Relaxed structures from a DFT study of interstitial H in amorphous InGaZnO4

They can include metastable forms and reference structures, such as a clean host or a free molecule. Learned potentials proposed many of the starting structures, and made any amorphous part.

A periodic cell (Ga24HIn24O96Zn24, charge +1), relaxed in r2SCAN:
169
Lattice="12.8387 0 0 0 12.8387 0 0 0 12.8387" pbc="T T T"
O 2.434 6.103 0.151
O 12.627 9.387 0.16
In 12.697 12.602 0.174
In 6.59 12.215 0.328
O 6.711 3.767 0.396
O 9.793 6.526 0.472
O 7.099 10.005 0.508
Zn 3.088 10.568 0.472
Zn 11.399 2.817 0.613
O 9.93 9.694 0.569
In 0.801 7.678 0.713
In 8.493 8.191 0.692
In 1.64 2.385 0.846
Ga 5.258 2.771 0.878
Zn 9.411 11.546 0.882
O 2.747 8.577 0.982
O 5.459 0.983 1.065
O 4.988 6.173 1.107
O 1.544 11.659 1.296
O 4.801 11.192 1.38
Zn 8.411 3.632 1.487
O 12.624 1.549 1.586
Ga 3.428 5.234 1.598
O 11.223 11.938 1.558
Zn 11.607 9.998 1.748
Zn 10.868 6.004 2.01
O 7.981 12.299 1.951
O 1.946 4.041 2.11
O 10.484 4.03 2.064
Zn 4.24 12.814 2.216
O 12.729 6.674 2.315
O 2.668 1.208 2.387
O 4.619 3.653 2.456
In 6.212 9.936 2.467
O 7.613 8.234 2.604
Zn 6.079 6.751 2.702
O 7.557 2.368 2.849
O 7.601 5.245 2.811
Ga 3.087 8.163 2.829
Ga 1.723 12.444 2.94
Zn 11.701 0.415 2.98
O 2.841 6.325 3.061
Ga 8.293 0.742 3.233
O 4.864 8.453 3.162
O 1.658 9.067 3.501
O 10.129 1.392 3.62
In 0.802 5.222 3.603
O 10.064 6.758 3.599
O 11.288 9.362 3.551
In 3.023 2.825 3.651
Ga 10.634 3.201 3.695
In 6.317 3.822 3.72
Zn 9.276 8.5 3.732
Zn 12.775 8.142 3.833
O 3.217 11.889 3.945
O 0.361 12.742 4.07
Ga 8.753 5.69 4.196
O 12.336 3.627 4.279
O 5.388 5.735 4.359
O 6.137 10.553 4.432
O 9.344 4.002 4.782
O 2.357 4.37 4.845
O 8.211 12.685 4.831
O 4.375 1.947 4.943
Ga 3.582 5.794 4.944
Zn 2.235 10.261 4.883
O 0.097 6.653 5.027
Zn 5.076 8.998 5.149
O 8.948 9.588 5.256
Zn 4.176 0.009 5.367
O 3.444 7.527 5.473
In 10.957 10.099 5.551
Zn 9.783 0.693 5.712
Ga 7.187 11.384 5.673
O 6.695 3.752 5.788
O 8.179 6.345 5.824
O 10.995 12.117 5.784
O 0.61 10.361 5.999
O 3.686 10.04 6.22
In 0.146 12.406 6.196
In 12.519 3.222 6.317
Ga 8.458 3.339 6.273
In 6.15 6.136 6.418
O 5.844 12.658 6.388
O 10.654 2.403 6.52
In 4.752 3.095 6.63
O 6.165 8.233 6.574
O 0.661 1.492 6.728
O 4.212 5.105 6.724
Ga 12.744 6.5 6.796
Zn 8.086 8.733 6.75
O 2.782 12.7 6.918
O 8.396 1.571 6.986
O 0.686 4.79 7.155
O 11.432 8.972 7.222
In 3.05 8.191 7.346
Zn 9.322 6.05 7.394
O 7.474 10.646 7.396
Ga 6.766 0.9 7.493
O 11.224 5.934 7.728
O 0.964 7.74 7.685
Ga 3.307 11.132 7.66
Ga 2.057 1.26 7.883
O 3.081 2.742 7.852
O 8.718 4.204 7.908
Ga 0.248 9.743 7.865
O 5.958 2.406 8.172
O 12.546 11.542 8.232
In 2.367 4.614 8.341
O 8.877 7.728 8.293
Zn 5.998 9.682 8.257
In 9.979 2.261 8.503
O 2.14 9.924 8.483
O 6.222 5.958 8.601
O 2.964 6.494 8.84
O 4.559 8.511 8.888
Zn 10.543 8.721 8.936
O 4.593 11.186 8.951
O 11.898 3.135 9.127
Ga 11.743 4.983 9.226
O 7.16 0.216 9.262
In 6.941 3.966 9.287
Ga 4.73 6.723 9.388
O 10.246 0.428 9.501
O 1.375 0.77 9.512
Ga 1.056 7.54 9.619
Ga 11.395 11.826 9.598
H 7.558 1.031 9.67
O 0.533 5.746 9.731
O 12.636 8.952 9.72
O 10.047 10.501 9.826
Zn 5.274 12.613 10.04
O 8.527 2.519 10.091
O 7.135 9.347 10.065
In 8.127 11.251 10.086
In 8.056 7.366 10.178
Zn 3.527 9.791 10.175
O 2.204 3.644 10.35
O 3.989 1.04 10.646
O 5.322 3.901 10.636
O 10.592 5.158 10.645
In 0.227 2.183 10.666
O 7.749 5.331 10.798
Ga 2.431 0.052 10.893
Ga 3.849 2.903 10.946
O 10.057 8.005 10.875
O 2.047 8.197 11.065
O 4.588 6.54 11.186
Zn 0.763 9.958 11.244
O 2.456 11.118 11.346
O 6.18 11.446 11.281
O 12.157 11.396 11.282
Zn 9.118 4.104 11.37
In 9.581 1.196 11.456
In 1.215 5.109 11.647
Zn 10.91 9.717 11.679
Ga 10.828 6.595 11.789
Ga 6.23 9.439 11.764
O 11.585 1.276 11.865
O 4.427 9.248 11.899
O 8.612 12.313 12.002
O 1.456 0.968 12.137
O 7.059 7.61 12.097
In 6.076 5.473 12.195
O 12.582 6.525 12.209
Ga 3.508 7.62 12.255
O 0.222 3.488 12.406
O 9.486 2.862 12.783
O 3.625 3.112 12.811

A periodic cell (Ga24HIn24O96Zn24, charge +1), relaxed in HSE06:
169
Lattice="12.8387 0 0 0 12.8387 0 0 0 12.8387" pbc="T T T"
O 2.442 6.102 0.125
O 12.63 9.37 0.163
In 12.696 12.612 0.179
O 6.699 3.761 0.392
In 6.578 12.214 0.359
O 9.821 6.567 0.476
O 7.087 10.015 0.52
Zn 3.072 10.572 0.48
Zn 11.403 2.823 0.612
O 9.92 9.712 0.57
In 0.801 7.667 0.712
In 8.5 8.206 0.691
In 1.641 2.386 0.844
Ga 5.254 2.761 0.881
Zn 9.415 11.567 0.886
O 2.738 8.566 0.969
O 5.454 0.977 1.084
O 4.997 6.142 1.094
O 1.535 11.678 1.307
O 4.792 11.187 1.391
Zn 8.403 3.614 1.475
O 12.631 1.553 1.583
Ga 3.424 5.242 1.584
O 11.233 11.94 1.554
Zn 11.603 10.002 1.749
O 7.986 12.323 1.945
Zn 10.866 5.995 2.016
O 1.956 4.045 2.094
O 10.49 4.018 2.073
Zn 4.233 12.808 2.237
O 12.743 6.662 2.311
O 2.658 1.225 2.391
O 4.628 3.639 2.459
In 6.195 9.914 2.461
O 7.614 8.228 2.584
Zn 6.082 6.735 2.691
O 7.558 2.367 2.85
O 7.611 5.229 2.823
Ga 3.089 8.158 2.815
Ga 1.712 12.471 2.947
Zn 11.702 0.417 2.974
O 2.845 6.326 3.045
Ga 8.293 0.747 3.238
O 4.861 8.441 3.15
O 1.677 9.064 3.506
O 10.13 1.389 3.624
In 3.032 2.839 3.638
In 0.807 5.217 3.596
O 10.062 6.725 3.611
O 11.312 9.346 3.556
Ga 10.636 3.194 3.702
In 6.319 3.823 3.707
Zn 9.276 8.464 3.726
Zn 12.801 8.129 3.84
O 3.206 11.919 3.948
O 0.352 12.751 4.077
Ga 8.759 5.658 4.211
O 12.338 3.628 4.279
O 5.39 5.728 4.346
O 6.133 10.542 4.411
O 9.354 3.975 4.804
O 2.354 4.378 4.816
O 8.199 12.684 4.826
Ga 3.588 5.792 4.934
Zn 2.239 10.271 4.887
O 4.334 1.962 4.961
O 0.108 6.631 5.029
Zn 5.074 8.986 5.149
O 8.976 9.528 5.253
Zn 4.143 0.04 5.396
O 3.441 7.517 5.478
In 10.945 10.085 5.54
Zn 9.781 0.681 5.712
Ga 7.138 11.408 5.656
O 6.678 3.72 5.762
O 8.17 6.288 5.836
O 10.984 12.092 5.777
O 0.633 10.393 6.018
O 3.688 10.031 6.228
In 0.114 12.408 6.2
In 12.542 3.188 6.294
Ga 8.425 3.347 6.278
In 6.14 6.123 6.405
O 5.846 12.692 6.381
O 10.703 2.358 6.543
In 4.744 3.097 6.634
O 6.163 8.2 6.556
O 0.693 1.472 6.713
O 4.217 5.093 6.688
Zn 8.063 8.738 6.746
Ga 12.762 6.467 6.796
O 8.407 1.58 6.979
O 2.827 12.703 6.97
O 0.675 4.751 7.169
O 11.437 9.018 7.229
In 3.045 8.176 7.343
O 7.433 10.629 7.339
Zn 9.321 6.052 7.41
Ga 6.781 0.911 7.494
O 11.233 5.939 7.73
O 0.963 7.724 7.681
Ga 3.309 11.111 7.669
Ga 2.066 1.26 7.895
O 3.079 2.749 7.859
O 8.717 4.195 7.906
Ga 0.246 9.768 7.868
O 5.972 2.418 8.155
O 12.542 11.562 8.247
O 8.866 7.731 8.311
Zn 5.993 9.689 8.268
In 2.353 4.603 8.355
In 9.987 2.27 8.496
O 2.138 9.908 8.478
O 6.191 5.909 8.569
O 2.977 6.47 8.813
O 4.559 8.493 8.868
Zn 10.525 8.758 8.926
O 4.589 11.168 8.966
O 11.878 3.147 9.174
Ga 11.746 4.992 9.227
O 7.169 0.208 9.259
In 6.935 3.971 9.285
Ga 4.732 6.708 9.369
O 10.268 0.461 9.518
O 1.369 0.799 9.525
Ga 1.041 7.551 9.606
Ga 11.387 11.839 9.608
H 7.56 1.019 9.667
O 0.535 5.754 9.733
O 12.639 8.966 9.716
O 10.026 10.532 9.833
Zn 5.271 12.599 10.049
O 8.534 2.533 10.081
O 7.142 9.374 10.082
In 8.081 7.397 10.207
Zn 3.517 9.773 10.173
In 8.124 11.271 10.164
O 2.219 3.66 10.356
O 3.979 1.035 10.64
O 5.332 3.883 10.643
O 10.587 5.203 10.635
In 0.208 2.18 10.679
O 7.733 5.357 10.786
Ga 2.419 0.061 10.898
Ga 3.85 2.898 10.948
O 10.068 8.028 10.883
O 2.061 8.198 11.032
O 4.609 6.55 11.171
Zn 0.759 9.965 11.242
Zn 9.122 4.126 11.334
O 2.448 11.127 11.347
O 12.148 11.404 11.292
O 6.191 11.469 11.311
In 9.584 1.225 11.45
In 1.217 5.108 11.639
Zn 10.915 9.731 11.69
Ga 10.844 6.619 11.79
Ga 6.23 9.439 11.776
O 11.58 1.28 11.882
O 4.431 9.242 11.893
O 8.617 12.353 12.013
O 1.446 0.972 12.142
O 7.079 7.631 12.1
In 6.065 5.453 12.178
O 12.597 6.525 12.203
Ga 3.502 7.618 12.227
O 0.235 3.49 12.398
O 9.493 2.892 12.76
O 3.628 3.089 12.809

A periodic cell (Ga24HIn24O96Zn24, charge +1), relaxed in r2SCAN:
169
Lattice="12.8387 0 0 0 12.8387 0 0 0 12.8387" pbc="T T T"
O 2.406 6.11 0.185
O 12.606 9.377 0.181
In 12.665 12.656 0.184
In 6.609 12.236 0.315
O 6.705 3.858 0.396
O 9.789 6.591 0.501
O 7.064 10 0.505
Zn 3.094 10.576 0.459
Zn 11.387 2.846 0.607
In 8.454 8.24 0.638
O 9.914 9.738 0.612
In 0.77 7.659 0.737
In 1.636 2.431 0.818
Ga 5.266 2.833 0.83
Zn 9.427 11.602 0.927
O 5.478 1.043 0.956
O 2.713 8.587 1.015
O 4.967 6.253 1.106
O 1.516 11.649 1.272
O 4.775 11.241 1.398
Zn 8.435 3.7 1.461
O 12.631 1.6 1.588
Ga 3.443 5.25 1.618
O 11.235 11.974 1.61
Zn 11.611 10.035 1.748
Zn 4.209 0.081 2.044
O 7.952 12.287 1.981
O 1.944 4.06 2.124
O 10.503 4.085 2.088
Zn 10.812 6.048 2.066
O 2.66 1.203 2.355
O 4.616 3.691 2.43
O 12.701 6.676 2.354
In 6.178 9.97 2.455
O 7.628 8.295 2.608
O 7.567 2.396 2.732
Zn 6.082 6.766 2.719
O 7.617 5.304 2.805
Ga 3.099 8.16 2.825
Ga 1.708 12.439 2.908
Zn 11.713 0.494 3.007
O 2.9 6.325 3.135
Ga 8.299 0.8 3.185
O 4.854 8.493 3.239
O 10.128 1.463 3.621
In 3.016 2.838 3.632
In 0.81 5.226 3.627
Zn 9.303 8.589 3.645
O 1.649 8.956 3.577
O 11.248 9.369 3.561
Ga 10.624 3.28 3.734
In 6.349 3.822 3.675
O 10.043 6.812 3.7
Zn 12.721 8.105 3.849
O 3.11 11.778 3.949
O 0.381 12.796 4.069
Ga 8.698 5.746 4.248
O 12.329 3.682 4.331
O 5.467 5.703 4.384
O 6.189 10.615 4.425
O 9.321 4.074 4.812
O 8.19 12.757 4.783
O 4.312 1.872 4.853
O 2.359 4.367 4.859
Zn 2.126 10.268 4.87
Ga 3.668 5.677 4.965
O 0.181 6.666 5.072
Zn 5.093 9.131 5.207
Zn 3.967 0.013 5.279
O 8.918 9.694 5.294
Ga 7.605 11.15 5.454
O 6.74 3.408 5.64
In 11.053 10.12 5.563
Zn 9.811 0.713 5.682
O 11.018 12.139 5.699
O 3.899 7.317 5.785
O 8.064 6.44 5.868
O 0.503 10.339 5.987
O 3.564 9.967 6.224
In 0.166 12.45 6.196
Ga 8.455 3.216 6.258
In 12.495 3.308 6.39
O 10.632 2.475 6.492
In 5.963 6.338 6.503
Zn 8.221 8.413 6.603
O 5.348 0.247 6.72
In 4.973 2.736 6.664
O 4.359 4.818 6.723
O 6.289 8.522 6.676
O 0.592 1.552 6.787
Ga 12.828 6.432 6.833
O 2.502 12.597 6.847
O 8.501 1.44 7.017
O 0.838 4.78 7.188
O 11.351 8.996 7.259
O 7.341 11.342 7.277
Zn 9.331 5.946 7.412
In 3.005 8.187 7.408
H 5.021 12.502 7.444
O 11.264 5.783 7.632
Ga 7.046 0.516 7.683
O 0.927 7.768 7.722
Ga 3.161 11.102 7.654
O 8.659 4.183 7.838
Ga 2.013 1.244 7.887
O 3.22 2.564 7.864
Ga 0.173 9.752 7.893
O 6.223 2.284 8.223
In 2.642 4.526 8.195
Zn 6.045 9.881 8.207
O 12.499 11.553 8.22
O 8.956 7.677 8.27
In 9.991 2.255 8.491
O 2.059 9.928 8.535
O 6.252 6.159 8.646
O 4.605 11.381 8.739
O 3.034 6.459 8.763
O 4.522 8.637 8.931
Zn 10.501 8.761 9.003
O 11.916 3.152 9.114
Ga 11.754 4.989 9.243
In 6.992 3.874 9.315
Ga 4.72 6.838 9.429
O 7.196 0.15 9.474
O 10.296 0.465 9.528
O 1.352 0.754 9.527
Ga 11.398 11.851 9.627
O 0.497 5.808 9.741
Ga 0.961 7.582 9.668
O 12.563 8.987 9.755
O 10.04 10.538 9.883
O 7.114 9.416 9.975
Zn 5.364 12.717 10.047
O 8.728 2.721 10.117
In 7.965 7.375 10.089
Zn 3.465 9.767 10.214
In 8.131 11.322 10.172
O 2.249 3.689 10.274
O 5.327 3.929 10.614
O 10.585 5.269 10.615
O 3.989 1.052 10.675
In 0.186 2.172 10.659
O 7.734 5.358 10.778
Ga 2.44 0.073 10.901
Ga 3.854 2.921 10.915
O 9.973 8.057 10.921
O 2.029 8.214 11.064
O 4.521 6.543 11.201
Zn 0.742 9.986 11.297
O 2.462 11.128 11.333
O 6.066 11.413 11.34
O 12.163 11.42 11.311
In 9.499 1.257 11.418
Zn 9.167 4.201 11.391
In 1.254 5.125 11.591
Ga 6.188 9.485 11.725
Zn 10.867 9.761 11.705
Ga 10.819 6.665 11.801
O 11.531 1.308 11.889
O 4.388 9.245 11.947
O 7.017 7.665 12.027
O 1.442 0.981 12.14
O 8.61 12.354 12.081
In 6.064 5.516 12.155
O 12.577 6.529 12.212
Ga 3.494 7.616 12.313
O 0.238 3.513 12.362
O 9.489 2.923 12.799
O 3.615 3.16 12.789

A periodic cell (Ga24HIn24O96Zn24, charge +1), relaxed in HSE06:
169
Lattice="12.8387 0 0 0 12.8387 0 0 0 12.8387" pbc="T T T"
O 2.42 6.108 0.154
O 12.614 9.36 0.186
In 12.67 12.655 0.187
In 6.612 12.239 0.333
O 6.704 3.857 0.402
O 9.813 6.635 0.509
O 7.057 10.015 0.524
Zn 3.087 10.579 0.461
Zn 11.389 2.848 0.606
O 9.909 9.76 0.606
In 0.773 7.646 0.731
In 8.465 8.261 0.659
In 1.639 2.428 0.813
Ga 5.27 2.827 0.831
Zn 9.436 11.629 0.91
O 5.487 1.04 0.969
O 2.71 8.572 0.999
O 4.984 6.214 1.105
O 1.514 11.666 1.281
O 4.769 11.238 1.406
Zn 8.436 3.675 1.451
O 12.64 1.605 1.581
Ga 3.441 5.254 1.602
O 11.247 11.975 1.603
Zn 11.602 10.035 1.749
O 7.972 12.322 1.964
Zn 4.21 0.083 2.053
O 1.956 4.059 2.106
O 10.489 4.078 2.098
Zn 10.804 6.045 2.078
O 12.713 6.668 2.349
O 2.658 1.214 2.359
O 4.627 3.672 2.437
In 6.162 9.954 2.451
O 7.634 8.299 2.603
Zn 6.083 6.756 2.717
O 7.577 2.401 2.75
O 7.616 5.306 2.834
Ga 3.099 8.15 2.809
Ga 1.701 12.459 2.914
Zn 11.719 0.502 2.995
O 2.901 6.321 3.116
Ga 8.306 0.803 3.192
O 4.849 8.486 3.226
O 10.133 1.463 3.627
In 3.029 2.847 3.618
In 0.807 5.216 3.613
O 1.664 8.948 3.578
O 11.257 9.358 3.574
Ga 10.609 3.28 3.745
In 6.351 3.831 3.663
O 10.034 6.796 3.714
Zn 9.3 8.573 3.667
Zn 12.74 8.091 3.854
O 3.097 11.799 3.955
O 0.372 12.795 4.075
O 12.319 3.684 4.32
Ga 8.7 5.73 4.272
O 5.455 5.7 4.388
O 6.211 10.589 4.409
O 9.311 4.053 4.84
O 2.348 4.369 4.825
O 8.199 12.745 4.776
O 4.264 1.881 4.888
Zn 2.127 10.271 4.867
Ga 3.656 5.675 4.96
O 0.171 6.635 5.068
Zn 5.095 9.126 5.205
Zn 3.923 0.032 5.313
O 8.924 9.684 5.307
Ga 7.609 11.141 5.446
O 6.706 3.414 5.624
In 11.051 10.123 5.559
Zn 9.819 0.715 5.681
O 11.014 12.128 5.727
O 3.886 7.311 5.781
O 8.058 6.428 5.881
O 0.506 10.357 5.991
O 3.563 9.96 6.223
In 0.153 12.449 6.203
Ga 8.4 3.218 6.269
In 12.517 3.279 6.356
O 10.672 2.449 6.516
In 5.946 6.325 6.487
Zn 8.209 8.399 6.612
O 5.345 0.235 6.737
In 4.948 2.758 6.667
O 4.317 4.816 6.702
O 6.281 8.498 6.672
O 0.616 1.538 6.771
Ga 12.828 6.41 6.83
O 2.511 12.59 6.882
O 8.498 1.45 7.002
O 0.818 4.752 7.194
O 11.356 9.022 7.254
O 7.327 11.335 7.259
Zn 9.326 5.948 7.434
In 3.009 8.175 7.404
H 5.029 12.477 7.447
Ga 7.041 0.523 7.669
O 11.265 5.805 7.652
O 0.932 7.751 7.703
Ga 3.162 11.081 7.655
O 8.653 4.179 7.835
Ga 2.014 1.244 7.9
O 3.21 2.571 7.875
Ga 0.175 9.761 7.889
O 6.234 2.313 8.188
In 2.626 4.527 8.195
Zn 6.051 9.865 8.208
O 12.507 11.559 8.233
O 8.942 7.679 8.298
In 9.992 2.268 8.483
O 2.061 9.904 8.523
O 6.204 6.078 8.597
O 3.029 6.453 8.76
O 4.587 11.345 8.765
O 4.528 8.612 8.911
Zn 10.502 8.785 8.993
O 11.896 3.162 9.161
Ga 11.756 4.998 9.249
In 6.977 3.896 9.301
Ga 4.723 6.816 9.411
O 7.179 0.134 9.45
O 10.324 0.497 9.534
O 1.344 0.784 9.541
Ga 0.973 7.585 9.643
Ga 11.392 11.858 9.628
O 0.494 5.819 9.749
O 12.576 8.987 9.74
O 10.023 10.562 9.88
O 7.123 9.427 9.996
O 8.721 2.726 10.1
In 8.018 7.412 10.145
Zn 5.356 12.701 10.054
Zn 3.494 9.787 10.197
In 8.12 11.338 10.192
O 2.288 3.727 10.274
O 5.353 3.91 10.64
O 10.581 5.301 10.614
O 3.98 1.052 10.669
In 0.149 2.154 10.673
O 7.721 5.391 10.765
Ga 2.43 0.084 10.904
Ga 3.862 2.924 10.917
O 10.005 8.073 10.926
O 2.033 8.213 11.043
O 4.56 6.565 11.192
Zn 0.745 9.983 11.285
O 2.458 11.137 11.326
O 12.159 11.42 11.313
In 9.502 1.28 11.407
Zn 9.163 4.214 11.351
O 6.084 11.423 11.36
In 1.258 5.117 11.579
Ga 6.195 9.491 11.742
Zn 10.875 9.775 11.708
Ga 10.838 6.677 11.812
O 11.521 1.296 11.909
O 4.394 9.248 11.933
O 7.048 7.689 12.05
O 1.432 0.979 12.145
O 8.607 12.388 12.068
In 6.065 5.503 12.151
O 12.589 6.508 12.225
O 0.254 3.504 12.346
Ga 3.481 7.625 12.268
O 9.499 2.945 12.772
O 3.621 3.139 12.791

A periodic cell (Ga24HIn24O96Zn24, charge -1), relaxed in r2SCAN:
169
Lattice="12.8387 0 0 0 12.8387 0 0 0 12.8387" pbc="T T T"
O 3.59 3.095 0.011
O 12.631 9.348 0.15
O 2.392 6.074 0.218
In 12.677 12.57 0.171
In 6.544 12.193 0.325
O 6.636 3.726 0.359
O 9.799 6.478 0.409
O 9.915 9.644 0.504
O 7.096 9.97 0.504
Zn 3.083 10.558 0.515
Zn 11.375 2.737 0.579
In 8.475 8.133 0.619
In 0.796 7.646 0.723
Zn 9.376 11.498 0.828
In 1.635 2.356 0.9
Ga 5.221 2.732 0.919
O 2.741 8.563 1.025
O 5.399 0.94 1.097
O 4.99 6.147 1.138
O 1.527 11.639 1.336
Zn 8.367 3.604 1.407
O 4.79 11.154 1.428
O 11.188 11.886 1.535
O 12.621 1.48 1.588
Ga 3.428 5.214 1.645
Zn 11.577 9.95 1.695
Zn 10.952 5.95 1.9
O 7.942 12.216 1.947
O 10.569 3.991 1.988
O 1.936 4.014 2.199
O 12.792 6.634 2.347
Zn 4.24 12.772 2.299
O 2.662 1.207 2.436
O 4.607 3.627 2.497
In 6.248 9.912 2.476
O 7.63 8.179 2.559
O 7.509 2.302 2.693
O 7.67 5.169 2.706
Zn 6.112 6.723 2.716
Ga 3.119 8.132 2.869
Zn 11.682 0.338 2.964
Ga 1.713 12.453 2.968
O 2.889 6.304 3.106
Ga 8.268 0.725 3.164
O 4.896 8.435 3.183
O 10.107 1.354 3.494
O 10.129 6.686 3.48
O 11.337 9.317 3.498
Ga 10.672 3.155 3.606
O 1.704 9.047 3.553
In 3.001 2.841 3.724
In 6.375 3.79 3.678
In 0.865 5.237 3.72
Zn 9.3 8.387 3.699
Zn 12.819 8.121 3.811
O 3.216 11.897 3.978
Ga 8.828 5.612 4.094
O 0.34 12.748 4.087
O 12.327 3.639 4.309
O 5.547 5.715 4.37
O 6.119 10.546 4.443
O 9.342 3.896 4.69
O 8.188 12.7 4.791
Zn 2.264 10.279 4.91
O 4.244 1.908 5.029
O 2.454 4.438 4.958
Ga 3.788 5.775 5.039
O 0.07 6.678 5.08
Zn 5.113 8.936 5.181
O 9.02 9.499 5.185
Zn 4.181 0.01 5.441
O 3.49 7.512 5.495
In 11.003 10.028 5.494
Zn 9.772 0.624 5.61
O 6.747 3.321 5.625
O 8.319 6.382 5.682
Ga 7.094 11.473 5.678
O 10.972 12.029 5.758
H 11.018 1.725 5.997
O 0.639 10.407 6.008
In 0.098 12.447 6.213
Ga 8.497 3.445 6.331
O 3.712 10.053 6.261
In 12.231 3.202 6.358
O 5.912 12.798 6.418
In 6.414 6.079 6.64
O 6.187 8.179 6.615
In 4.854 3.036 6.663
O 4.517 5.091 6.75
Zn 8.1 8.762 6.689
O 0.578 1.547 6.801
Ga 12.678 6.602 6.848
O 2.739 12.72 6.921
O 8.611 1.64 7.03
O 10.343 3.823 7.226
O 11.492 8.956 7.19
O 0.449 4.786 7.263
Zn 9.416 6.012 7.337
O 7.436 10.607 7.301
In 3.06 8.199 7.356
Ga 6.952 0.909 7.632
O 7.908 4.664 7.65
O 1.001 7.756 7.72
Ga 3.263 11.158 7.689
O 3.072 2.802 7.833
Ga 2.04 1.312 7.877
Ga 0.258 9.77 7.868
O 11.24 6.321 7.994
O 6.007 2.371 8.245
O 8.836 7.719 8.214
Zn 5.98 9.676 8.249
O 12.53 11.555 8.234
In 2.209 4.58 8.412
In 10.103 2.208 8.539
O 2.103 9.957 8.506
O 2.986 6.433 8.755
O 6.261 6.24 8.895
O 4.481 8.569 8.935
Zn 10.547 8.563 8.878
O 4.541 11.24 8.979
Ga 11.795 4.915 9.096
O 7.196 0.085 9.248
O 12.038 3.051 9.172
In 6.919 3.948 9.386
O 10.272 0.392 9.492
O 1.446 0.754 9.527
Ga 4.642 6.788 9.478
Ga 1.015 7.535 9.645
Ga 11.383 11.767 9.61
O 12.605 8.942 9.739
O 0.578 5.716 9.76
O 10.039 10.451 9.806
O 8.702 2.714 10.018
O 7.097 9.368 10.03
In 8.117 11.261 10.024
Zn 5.401 12.691 9.97
In 7.902 7.314 10.052
Zn 3.556 9.874 10.208
O 2.182 3.602 10.4
O 5.263 3.935 10.643
O 10.701 5.088 10.595
O 4.043 1.032 10.701
In 0.254 2.122 10.724
O 9.993 7.944 10.809
Ga 2.491 0.041 10.913
O 7.77 5.3 10.886
Ga 3.837 2.885 10.983
O 1.999 8.159 11.106
O 4.46 6.489 11.254
Zn 0.761 9.937 11.264
O 6.092 11.424 11.318
O 12.153 11.364 11.287
In 9.48 1.201 11.38
Zn 9.212 4.136 11.374
O 2.446 11.109 11.393
Zn 10.866 9.652 11.598
In 1.184 5.079 11.694
Ga 10.811 6.56 11.7
Ga 6.211 9.461 11.746
O 11.523 1.247 11.868
O 4.405 9.23 11.92
O 7 7.607 12.043
O 8.587 12.297 11.992
O 1.465 0.927 12.162
In 6.045 5.475 12.2
O 12.542 6.488 12.244
Ga 3.469 7.624 12.305
O 0.232 3.44 12.462
O 9.44 2.82 12.766
